Relaxed structures from a DFT study of a regular Si-Si bond near the interface of Si4O5N2 on Si(001)

They can include metastable forms and reference structures, such as a clean host or a free molecule. Learned potentials proposed many of the starting structures, and made any amorphous part.

A reaction's end (H8N22O54Si154), relaxed in r2SCAN:
238
Lattice="11.5491 0 0 0 11.5491 0 -0.5436 -0.5228 28.8671" pbc="T T T"
O 10.915 7.3 0.158
O 0.398 11.335 0.29
O 3.31 11.311 0.32
Si 10.303 11.412 0.486
Si 2.201 3.547 0.629
Si 9.302 3.844 0.575
O 5.16 6.017 0.584
Si 4.578 7.526 0.646
Si 4.952 11.246 0.622
Si 5.208 3.28 0.813
Si 9.47 7.44 0.998
Si 2.277 7.573 1.006
Si 1.849 11.336 1.111
Si 9.563 1.779 1.804
O 5.559 8.062 1.832
Si 5.475 5.226 2.03
Si 1.791 5.507 2.005
Si 9.551 9.572 1.952
Si 5.49 1.452 2.124
Si 1.839 1.816 2.213
Si 9.37 5.511 2.231
Si 5.538 9.652 2.282
Si 1.82 9.407 2.37
Si 7.587 1.703 3.257
Si 11.357 1.841 3.401
Si 11.404 5.538 3.415
Si 7.386 5.59 3.419
Si 7.618 9.636 3.386
Si 3.646 5.538 3.492
Si 11.339 9.436 3.503
Si 3.697 1.708 3.617
Si 3.69 9.547 3.732
Si 7.498 3.629 4.73
Si 7.497 7.592 4.702
Si 7.584 -0.084 4.815
Si 11.38 3.683 4.85
Si 11.358 7.475 4.798
Si 11.366 11.428 4.774
Si 3.7 3.665 4.906
Si 3.697 7.489 4.861
Si 3.644 11.43 5.042
Si 9.412 7.502 6.124
Si 5.644 3.645 6.211
Si 1.747 3.658 6.229
Si 9.418 3.675 6.156
Si 1.736 7.506 6.175
Si 5.637 7.527 6.175
Si 1.669 11.411 6.245
Si 5.659 11.402 6.218
Si 9.481 11.417 6.187
Si 5.649 5.599 7.548
Si 9.423 5.602 7.535
Si 1.711 9.445 7.523
Si 5.615 9.448 7.54
Si 9.452 9.443 7.496
Si 5.629 1.741 7.594
Si 1.725 1.755 7.607
Si 9.459 1.767 7.565
Si 1.746 5.602 7.571
Si 3.679 1.723 8.918
Si 7.545 1.731 8.943
Si 3.698 5.602 8.912
Si 7.537 5.598 8.944
Si 11.358 5.601 8.923
Si 7.543 9.439 8.886
Si 11.362 9.447 8.895
Si 3.648 9.459 8.862
Si 11.367 1.749 8.956
Si 3.684 3.647 10.26
Si -0.171 3.666 10.293
Si 7.53 3.656 10.281
Si 7.538 7.544 10.28
Si -0.167 7.553 10.274
Si 3.66 7.563 10.254
Si -0.172 11.349 10.3
Si 3.659 11.343 10.272
Si 7.535 11.334 10.284
Si 1.771 3.622 11.639
Si 9.447 3.619 11.627
Si 5.599 3.656 11.627
Si 5.585 7.621 11.607
Si 9.471 7.567 11.633
Si 5.585 11.335 11.622
Si 1.752 7.517 11.665
Si 1.763 11.328 11.678
Si 9.452 11.33 11.66
Si 9.507 5.587 12.87
Si 5.525 5.664 12.86
Si 1.746 1.704 13.044
Si 5.591 1.695 12.968
Si 9.422 1.696 13.014
Si 1.758 5.543 12.982
Si 1.805 9.42 13.089
Si 9.462 9.448 13.088
Si 5.627 9.495 13.097
Si 7.518 5.757 14.033
Si -0.19 5.393 14.303
Si 3.684 5.622 14.344
Si -0.218 1.592 14.382
Si 3.714 1.703 14.372
Si 7.479 1.694 14.369
Si -0.141 9.342 14.432
Si 3.731 9.423 14.516
Si 7.557 9.604 14.514
Si 7.326 3.837 15.266
Si -0.101 7.305 15.623
Si 7.514 7.526 15.585
Si 3.71 3.659 15.673
Si 3.734 -0.15 15.827
Si 11.206 3.462 15.765
Si -0.18 11.251 15.822
Si 3.729 7.463 15.88
Si 7.62 -0.028 16.059
H 1.605 5.341 16.591
Si 9.047 3.841 16.741
Si 5.636 4.426 16.796
Si 9.462 7.079 16.78
Si 1.715 3.864 16.875
H 1.736 1.644 16.977
Si 5.768 6.786 16.952
Si 1.742 0.135 17.05
Si 1.715 7.267 17.136
Si 5.577 -0.043 17.324
N 9.254 5.413 17.402
Si 9.682 -0.04 17.479
O 8.304 2.738 17.773
O 1.302 8.57 18.095
H 2.025 6.313 18.23
O 5.346 10.127 18.245
O 6.058 3.958 18.347
N 5.651 1.356 18.429
N 9.73 7.629 18.429
O 10.255 1.123 18.528
O 1.989 3.672 18.482
O 6.273 6.975 18.508
O 9.444 10.243 18.467
Si 6.907 2.597 18.608
Si 9.647 5.992 18.941
Si 1.828 0.045 19.41
O 11.078 5.42 19.431
Si 9.363 8.949 19.432
N 3.551 -0.043 19.625
O 3.365 8.738 19.627
Si 4.402 9.987 19.587
Si 1.731 8.596 19.664
Si 4.541 1.367 19.794
Si 7.109 7.071 19.898
Si 10.845 1.388 20.038
N 1.024 1.571 19.972
Si 1.93 3.102 20.005
N 7.776 8.674 20.033
O 7.412 2.328 20.111
N 8.447 5.919 20.131
N 1.172 10.162 20.189
O 1.235 7.23 20.493
N 3.485 2.58 20.566
Si 0.423 5.779 20.739
O 7.546 -0.283 20.823
O 10.351 9.104 20.765
O 5.392 9.744 20.843
O 10.125 2.586 20.871
O 1.368 4.412 20.894
H 6.109 6.85 20.942
O 10.541 0.095 20.955
Si 6.999 9.764 21.087
Si 7.046 1.208 21.246
Si -0.169 10.298 21.241
N 5.364 1.205 21.349
Si 9.014 5.672 21.73
N 10.759 5.917 21.999
H 2.877 0.587 22.083
Si 3.874 1.661 22.074
Si 9.256 2.705 22.264
O 8.634 4.192 22.262
O 7.998 1.686 22.461
O 8.106 6.732 22.551
O 7.311 9.299 22.621
O 0.417 10.446 22.752
Si 7.232 7.84 23.324
O 5.646 7.443 23.367
O 10.203 2.437 23.54
O 3.955 2.074 23.651
H 1.291 4.777 23.711
Si 10.975 6.193 23.697
O 10.818 7.777 24.058
Si 0.988 10.935 24.213
H 7.085 4.4 24.315
N 0.868 5.484 24.298
O 3.23 8.105 24.337
O 2.511 -0.043 24.357
O 9.663 5.567 24.441
O 0.08 0.609 24.739
Si 4.71 7.522 24.685
Si 3.584 1.056 24.91
N 7.843 7.763 24.923
Si 10.469 1.701 24.953
N 0.884 9.509 25.148
N 7.121 4.964 25.153
Si 8.396 6.099 25.308
Si 10.91 8.777 25.339
O 4.911 0.275 25.416
O 4.606 6.032 25.361
O 9.793 9.94 25.416
Si 2.202 8.521 25.546
O 9.18 0.941 25.578
N 5.383 8.621 25.824
O 10.919 2.847 25.985
Si 1.356 5.566 25.957
Si 7.064 8.837 26.04
N 7.271 10.558 26.02
O 3.032 1.964 26.13
Si 5.742 5.151 26.151
O 1.815 7.095 26.214
Si 8.896 11.033 26.228
O 2.487 4.486 26.384
Si 5.93 -0.077 26.648
O 10.874 7.933 26.713
O 2.969 9.394 26.657
N 5.107 3.679 26.781
N 8.877 6.158 26.936
Si 3.41 3.3 27.004
N 0.016 5.279 27.006
Si 4.46 9.104 27.175
O 6.49 1.301 27.292
Si -0.396 3.647 27.357
O 6.299 6.038 27.405
Si 10.463 6.527 27.419
O 7.461 8.384 27.556
O 9.234 11.029 27.82
Si 6.092 2.759 27.914
Si 7.632 6.794 27.941
N 5.108 10.54 27.881
O 0.742 2.834 28.158
O 4.375 7.886 28.217
O 7.462 3.439 28.444
O 9.932 3.644 28.386
H 1.216 7.299 28.519
N 3.202 2.988 28.719

A reaction's end (H8N22O54Si154), relaxed in HSE06:
238
Lattice="11.5491 0 0 0 11.5491 0 -0.5436 -0.5228 28.8671" pbc="T T T"
O 10.911 7.286 0.139
O 3.297 11.324 0.324
O 0.388 11.357 0.306
Si 10.296 11.422 0.501
Si 2.193 3.569 0.642
Si 9.297 3.836 0.551
O 5.147 6.036 0.592
Si 4.937 11.255 0.614
Si 4.569 7.544 0.657
Si 5.178 3.296 0.81
Si 9.471 7.449 0.979
Si 2.27 7.588 1.02
Si 1.84 11.356 1.117
Si 9.562 1.792 1.809
O 5.549 8.08 1.841
Si 5.463 5.243 2.03
Si 1.795 5.527 2.024
Si 9.553 9.578 1.951
Si 5.477 1.466 2.117
Si 1.839 1.835 2.221
Si 9.378 5.516 2.207
Si 5.529 9.67 2.28
Si 1.813 9.428 2.374
Si 7.578 1.724 3.247
Si 11.354 1.865 3.402
Si 7.39 5.604 3.402
Si 11.399 5.56 3.416
Si 7.615 9.654 3.376
Si 3.647 5.566 3.502
Si 11.334 9.457 3.507
Si 3.696 1.729 3.62
Si 3.684 9.572 3.731
Si 7.494 3.651 4.72
Si 7.496 7.611 4.688
Si 7.58 -0.062 4.802
Si 11.375 3.707 4.849
Si 11.351 7.499 4.8
Si 11.36 11.453 4.769
Si 3.698 3.69 4.905
Si 3.695 7.519 4.864
Si 3.638 11.454 5.041
Si 9.41 3.703 6.148
Si 9.402 7.535 6.121
Si 1.662 -0.109 6.239
Si 9.474 -0.101 6.177
Si 1.743 3.687 6.223
Si 5.643 3.675 6.203
Si 1.731 7.537 6.173
Si 5.639 7.56 6.169
Si 5.657 11.43 6.205
Si 5.646 5.631 7.536
Si 9.415 5.632 7.524
Si 1.705 9.479 7.518
Si 5.616 9.486 7.534
Si 9.441 9.483 7.491
Si 1.72 1.785 7.597
Si 5.624 1.77 7.578
Si 9.451 1.797 7.555
Si 1.742 5.632 7.563
Si 3.677 1.757 8.902
Si 7.534 1.763 8.927
Si 11.361 1.785 8.942
Si 3.696 5.639 8.897
Si 7.53 5.636 8.932
Si 11.35 5.637 8.908
Si 3.646 9.501 8.851
Si 7.536 9.495 8.891
Si 11.353 9.491 8.884
Si 3.682 3.683 10.239
Si 3.657 7.603 10.233
Si -0.178 -0.156 10.293
Si 3.657 -0.163 10.264
Si 7.522 -0.155 10.302
Si -0.178 3.702 10.275
Si 7.519 3.687 10.256
Si -0.177 7.593 10.251
Si 7.529 7.589 10.261
Si 5.562 -0.156 11.642
Si 1.769 3.666 11.613
Si 5.595 3.689 11.606
Si 9.434 3.651 11.596
Si 1.744 7.567 11.632
Si 9.46 7.615 11.608
Si 5.579 7.668 11.587
Si 1.76 -0.165 11.666
Si 9.454 -0.149 11.663
Si 9.48 5.622 12.817
Si 5.534 5.701 12.819
Si 1.754 5.595 12.938
Si 1.744 1.764 13.035
Si 5.561 1.764 12.994
Si 9.441 1.768 13.033
Si 1.8 9.468 13.059
Si 5.613 9.529 13.09
Si 9.445 9.501 13.055
Si 7.512 5.782 14.01
Si -0.215 5.447 14.224
Si 3.694 5.678 14.281
Si -0.186 1.72 14.416
Si 7.478 1.73 14.358
Si 3.671 1.818 14.412
Si -0.156 9.427 14.378
Si 3.709 9.463 14.504
Si 7.552 9.632 14.494
Si 7.326 3.868 15.256
Si -0.127 7.369 15.507
Si 7.527 7.549 15.559
Si 3.608 3.815 15.717
Si -0.189 -0.224 15.783
Si 3.727 -0.095 15.791
Si -0.269 3.625 15.808
Si 3.737 7.473 15.844
Si 7.613 -0.006 16.035
Si 9.06 3.867 16.724
Si 9.481 7.081 16.749
Si 5.62 4.452 16.767
Si 5.783 6.801 16.923
Si 1.689 6.88 16.898
Si 1.741 0.194 16.997
H 1.725 1.694 16.992
Si 1.7 4.376 17.035
Si 5.567 -0.032 17.29
N 9.284 5.432 17.395
Si 9.675 -0.031 17.451
O 8.288 2.761 17.741
O 1.389 7.839 18.204
O 5.35 10.123 18.187
O 6.03 3.952 18.31
N 5.636 1.352 18.404
N 9.755 7.64 18.384
O 9.47 10.236 18.423
O 10.231 1.118 18.515
O 1.972 3.715 18.521
O 6.29 6.982 18.477
Si 6.89 2.601 18.575
Si 9.69 6.019 18.928
Si 1.838 -0.046 19.333
O 11.119 5.46 19.444
Si 9.383 8.946 19.391
O 3.415 8.676 19.548
Si 4.421 9.951 19.532
N 3.552 -0.095 19.589
Si 1.81 8.377 19.661
Si 4.529 1.329 19.767
N 1.036 1.492 19.92
Si 7.137 7.081 19.86
Si 10.862 1.32 20.015
Si 1.91 3.044 20
N 7.797 8.683 19.989
N 1.187 9.994 20.022
O 7.396 2.318 20.075
N 8.479 5.943 20.108
N 3.468 2.525 20.546
O 1.352 7.109 20.654
O 10.376 9.031 20.723
O 7.55 -0.293 20.805
Si 0.437 5.714 20.795
O 5.409 9.719 20.788
O 10.612 -0.01 20.886
O 10.141 2.487 20.885
O 1.313 4.304 20.94
H 6.138 6.866 20.908
Si 7.01 9.752 21.051
Si 7.036 1.196 21.21
Si -0.097 10.192 21.152
N 5.357 1.173 21.314
H 4.375 4.79 21.735
Si 9.009 5.66 21.713
Si 3.869 1.612 22.049
N 10.744 5.891 22.011
H 2.896 0.518 22.062
Si 9.245 2.675 22.246
O 8.637 4.164 22.195
H 4.617 5.305 22.217
O 7.975 1.675 22.432
O 8.08 6.694 22.544
O 7.305 9.269 22.581
O 0.544 10.365 22.643
Si 7.215 7.821 23.301
O 5.627 7.442 23.357
O 3.946 2.041 23.62
O 10.151 2.441 23.554
H 1.279 4.781 23.695
Si 10.949 6.176 23.701
O 10.785 7.757 24.062
Si 1.002 10.89 24.135
O 2.502 -0.053 24.346
H 7.069 4.385 24.326
N 0.844 5.47 24.292
O 3.223 8.092 24.331
O 9.633 5.55 24.433
O 0.037 0.546 24.591
Si 4.703 7.521 24.683
Si 3.578 1.045 24.892
Si 10.479 1.663 24.926
N 7.816 7.758 24.904
N 0.875 9.487 25.105
N 7.105 4.961 25.154
Si 8.374 6.1 25.296
Si 10.903 8.76 25.336
O 4.901 0.266 25.405
O 4.606 6.037 25.363
O 9.781 9.911 25.448
Si 2.189 8.499 25.532
O 9.209 0.917 25.598
N 5.367 8.627 25.819
Si 1.338 5.549 25.944
O 11.007 2.769 25.965
Si 7.048 8.839 26.025
N 7.263 10.56 26.022
O 3.04 1.964 26.109
Si 5.735 5.153 26.156
O 1.804 7.074 26.201
Si 8.893 11.018 26.247
O 2.468 4.473 26.369
Si 5.914 -0.078 26.642
O 2.947 9.371 26.648
O 10.893 7.912 26.706
N 5.093 3.686 26.783
N 8.868 6.172 26.917
Si 3.399 3.298 26.993
N -0.008 5.25 26.982
Si 4.441 9.105 27.17
O 6.459 1.304 27.287
Si -0.406 3.612 27.329
O 6.298 6.036 27.407
Si 10.457 6.512 27.404
O 7.448 8.386 27.537
O 9.215 11.02 27.839
Si 6.063 2.758 27.917
Si 7.629 6.803 27.926
N 5.084 10.544 27.872
O 0.704 2.847 28.204
O 4.366 7.904 28.229
O 9.867 3.588 28.286
O 7.417 3.429 28.485
H 1.21 7.293 28.529
N 3.179 3.001 28.708

A reaction's end (H8N22O54Si154), relaxed in HSE06:
238
Lattice="11.5491 0 0 0 11.5491 0 -0.5436 -0.5228 28.8671" pbc="T T T"
O 10.913 7.293 0.139
O 0.389 11.341 0.301
O 3.301 11.31 0.323
Si 10.298 11.415 0.494
Si 2.198 3.558 0.624
Si 9.299 3.835 0.564
O 5.158 6.027 0.59
Si 4.942 11.247 0.613
Si 4.575 7.533 0.655
Si 5.189 3.291 0.803
Si 9.472 7.441 0.978
Si 2.275 7.574 1.018
Si 1.843 11.341 1.112
Si 9.564 1.782 1.807
O 5.555 8.069 1.839
Si 9.552 9.569 1.948
Si 5.468 5.232 2.029
Si 1.795 5.508 2.013
Si 5.481 1.459 2.111
Si 1.841 1.823 2.208
Si 9.372 5.512 2.214
Si 5.532 9.659 2.28
Si 1.816 9.412 2.371
Si 7.581 1.706 3.247
Si 11.359 1.846 3.397
Si 11.401 5.539 3.409
Si 7.388 5.59 3.409
Si 7.618 9.638 3.378
Si 3.645 5.544 3.495
Si 11.335 9.438 3.502
Si 3.697 1.712 3.611
Si 3.687 9.553 3.729
Si 7.497 3.63 4.721
Si 7.497 7.593 4.691
Si 7.583 -0.081 4.804
Si 11.379 3.686 4.845
Si 11.356 7.476 4.792
Si 11.364 11.432 4.766
Si 3.701 3.668 4.902
Si 3.696 7.495 4.857
Si 3.642 11.437 5.037
Si 9.416 3.677 6.146
Si 9.409 7.503 6.114
Si 5.645 3.648 6.202
Si 1.747 3.662 6.22
Si 1.734 7.509 6.167
Si 5.638 7.53 6.165
Si 1.667 11.415 6.237
Si 5.659 11.405 6.207
Si 9.479 11.422 6.176
Si 5.649 5.602 7.536
Si 9.421 5.604 7.523
Si 1.71 9.449 7.511
Si 9.451 9.446 7.481
Si 5.615 9.452 7.528
Si 5.63 1.744 7.583
Si 1.723 1.759 7.596
Si 9.457 1.77 7.554
Si 1.746 5.605 7.561
Si 3.647 9.463 8.846
Si 3.678 1.726 8.904
Si 7.544 1.734 8.93
Si 11.366 1.752 8.943
Si 3.698 5.606 8.898
Si 7.536 5.601 8.93
Si 11.356 5.605 8.909
Si 7.543 9.442 8.872
Si 11.361 9.451 8.879
Si 3.684 3.65 10.243
Si 3.659 7.568 10.237
Si -0.171 3.669 10.277
Si 7.529 3.66 10.265
Si 7.537 7.548 10.265
Si -0.168 7.558 10.257
Si 3.659 11.345 10.256
Si 7.535 11.336 10.269
Si -0.172 11.351 10.284
Si 1.772 3.627 11.621
Si 9.448 3.624 11.608
Si 5.598 3.659 11.609
Si 1.751 7.522 11.647
Si 5.583 7.626 11.588
Si 9.471 7.572 11.615
Si 5.585 11.336 11.603
Si 9.452 11.334 11.642
Si 1.763 11.332 11.66
Si 9.51 5.592 12.848
Si 5.522 5.667 12.836
Si 5.593 1.698 12.946
Si 1.747 1.709 13.024
Si 9.423 1.701 12.993
Si 1.759 5.548 12.962
Si 1.803 9.424 13.071
Si 5.627 9.497 13.078
Si 9.459 9.453 13.068
Si 7.517 5.762 14.001
Si 3.715 1.703 14.347
Si 7.48 1.698 14.346
Si -0.188 5.398 14.282
Si 3.685 5.622 14.322
Si -0.217 1.599 14.359
Si -0.146 9.349 14.41
Si 3.731 9.422 14.495
Si 7.555 9.609 14.494
Si 7.331 3.845 15.236
Si 3.713 3.658 15.644
Si -0.105 7.311 15.599
Si 7.513 7.524 15.554
Si 11.208 3.47 15.739
Si 3.729 -0.149 15.801
Si -0.185 11.26 15.796
Si 3.731 7.46 15.856
Si 7.615 -0.021 16.036
H 1.623 5.346 16.531
Si 9.046 3.848 16.716
Si 1.719 3.875 16.842
Si 5.639 4.43 16.761
Si 9.456 7.076 16.755
H 1.735 1.651 16.932
Si 5.772 6.787 16.928
Si 1.739 0.145 17.021
Si 1.713 7.287 17.105
Si 5.568 -0.033 17.301
N 9.257 5.416 17.385
Si 9.676 -0.032 17.454
O 8.294 2.738 17.733
O 1.325 8.587 18.07
H 1.98 6.307 18.184
O 5.339 10.143 18.222
O 6.055 3.957 18.309
N 5.64 1.367 18.397
O 1.979 3.678 18.449
N 9.712 7.637 18.397
O 9.434 10.246 18.429
O 10.247 1.121 18.511
O 6.284 6.982 18.479
Si 6.901 2.599 18.572
Si 9.64 6.007 18.921
Si 1.826 0.056 19.381
O 11.069 5.444 19.419
Si 9.358 8.96 19.402
N 3.547 -0.029 19.595
Si 1.742 8.607 19.64
O 3.373 8.752 19.613
Si 4.402 10.005 19.565
Si 4.534 1.382 19.763
N 1.02 1.58 19.939
Si 7.112 7.088 19.872
Si 10.845 1.387 20.018
Si 1.922 3.113 19.973
N 7.776 8.691 20.013
O 7.41 2.324 20.07
N 8.447 5.94 20.115
N 1.179 10.171 20.161
N 3.475 2.587 20.537
O 1.244 7.239 20.463
Si 0.422 5.797 20.717
O 10.36 9.113 20.722
O 7.542 -0.274 20.825
O 5.392 9.764 20.818
O 10.555 0.094 20.934
O 10.124 2.572 20.863
O 1.361 4.425 20.859
H 6.105 6.871 20.913
Si 6.995 9.774 21.071
Si 7.037 1.221 21.217
Si -0.159 10.298 21.212
N 5.357 1.225 21.312
Si 9.017 5.689 21.713
Si 3.867 1.666 22.042
N 10.761 5.942 21.982
H 2.876 0.587 22.052
Si 9.25 2.709 22.248
O 8.653 4.203 22.232
O 7.976 1.714 22.433
O 8.093 6.735 22.533
O 7.295 9.296 22.6
O 0.427 10.433 22.724
Si 7.217 7.84 23.305
O 5.633 7.446 23.355
O 10.172 2.429 23.537
O 3.955 2.068 23.621
H 1.299 4.811 23.681
Si 10.967 6.206 23.682
O 10.81 7.784 24.057
Si 0.986 10.93 24.186
O 2.5 -0.03 24.333
H 7.083 4.401 24.31
N 0.853 5.488 24.284
O 3.227 8.098 24.331
O 9.65 5.581 24.414
O 0.062 0.594 24.699
Si 4.707 7.522 24.679
Si 3.582 1.06 24.885
Si 10.461 1.689 24.942
N 7.826 7.768 24.905
N 7.121 4.969 25.143
N 0.885 9.509 25.129
Si 8.389 6.111 25.287
Si 10.911 8.778 25.337
O 4.898 0.269 25.401
O 4.614 6.034 25.353
O 9.787 9.93 25.439
Si 2.197 8.513 25.536
O 9.184 0.93 25.585
N 5.373 8.622 25.82
Si 1.345 5.561 25.939
O 10.934 2.823 25.974
Si 7.053 8.84 26.028
N 7.263 10.56 26.02
O 3.043 1.976 26.103
Si 5.747 5.154 26.145
O 1.807 7.086 26.2
Si 8.89 11.028 26.24
O 2.478 4.485 26.363
Si 5.912 -0.079 26.637
O 10.89 7.928 26.705
O 2.96 9.377 26.652
N 5.104 3.688 26.776
N 8.879 6.173 26.91
Si 3.408 3.307 26.986
N 0.005 5.269 26.985
Si 4.451 9.1 27.172
O 6.459 1.302 27.28
Si -0.407 3.638 27.342
O 6.307 6.034 27.399
Si 10.464 6.525 27.402
O 7.455 8.384 27.539
O 9.22 11.029 27.831
Si 6.075 2.758 27.908
Si 7.638 6.799 27.921
N 5.092 10.54 27.872
O 0.722 2.846 28.171
O 4.372 7.896 28.229
O 9.905 3.63 28.348
O 7.443 3.416 28.46
H 1.218 7.281 28.526
N 3.19 2.999 28.701
